Relaxed surfaces of Ba2La2MgIr2O12 (R-3)

Miller indices refer to the conventional cell with roughly a = 5.7 Å, c = 27.4 Å. A slab's termination, or an adsorbate's site, needn't be the most stable one. Unless it was free, the lattice is the bulk crystal's, which may come from another functional.

A (0001) slab (8 Ba, 8 Ir, 8 La, 4 Mg and 48 O atoms), relaxed in r2SCAN:
76
Lattice="5.6576 0 0 0.0062 9.7899 0 0 0 32.2175" pbc="T T F"
Ba 0.004 0.005 8.064
Ba 2.836 4.9 8.064
O 1.279 2.281 8.311
O 4.175 2.66 8.31
O 0.227 4.862 8.314
O 4.111 7.176 8.311
O 1.349 7.554 8.309
O 3.058 9.757 8.313
Ir 0.006 3.266 9.266
Ir 2.838 8.161 9.266
La 2.833 1.635 10.337
La 0.007 6.531 10.338
O 5.327 1.705 10.46
O 1.523 3.754 10.465
O 4.484 4.333 10.468
O 2.502 6.6 10.459
O 4.354 8.65 10.465
O 1.657 9.228 10.467
Mg 0.003 0.005 11.556
Mg 2.835 4.9 11.556
O 3.996 0.583 12.593
O 1.334 1.158 12.594
O 3.166 3.18 12.601
O 1.17 5.478 12.592
O 4.165 6.054 12.594
O 0.34 8.075 12.6
La 0.004 3.269 12.71
La 2.836 8.165 12.71
Ir 2.832 1.639 13.792
Ir 0.006 6.534 13.792
O 2.634 0.027 14.749
O 5.466 4.922 14.748
O 4.324 2.273 14.752
O 1.534 2.612 14.751
O 1.498 7.168 14.752
O 4.366 7.507 14.751
Ba 0.002 0.005 15.182
Ba 2.834 4.9 15.182
Ba 0.005 3.269 17.036
Ba 2.836 8.164 17.036
O 4.13 0.663 17.467
O 1.341 1.002 17.466
O 3.03 3.247 17.469
O 1.305 5.558 17.467
O 4.173 5.897 17.465
O 0.204 8.142 17.469
Ir 2.833 1.636 18.425
Ir 0.007 6.53 18.425
La 0.003 0.005 19.507
La 2.834 4.9 19.507
O 2.498 0.095 19.618
O 4.332 2.116 19.623
O 1.669 2.692 19.625
O 5.33 4.989 19.617
O 1.505 7.012 19.623
O 4.5 7.586 19.625
Mg 0.004 3.27 20.662
Mg 2.836 8.164 20.662
O 4.013 3.836 21.75
O 0.337 1.569 21.758
O 1.316 4.416 21.752
O 3.169 6.464 21.758
O 1.188 8.732 21.751
O 4.148 9.31 21.752
La 2.831 1.639 21.88
La 0.006 6.534 21.88
Ir 0.001 0.009 22.952
Ir 2.833 4.904 22.951
O 1.49 0.615 23.909
O 4.385 0.993 23.906
O 2.612 3.307 23.904
O 4.322 5.51 23.908
O 1.56 5.889 23.906
O 5.444 8.202 23.904
Ba 0.003 3.269 24.153
Ba 2.835 8.164 24.153
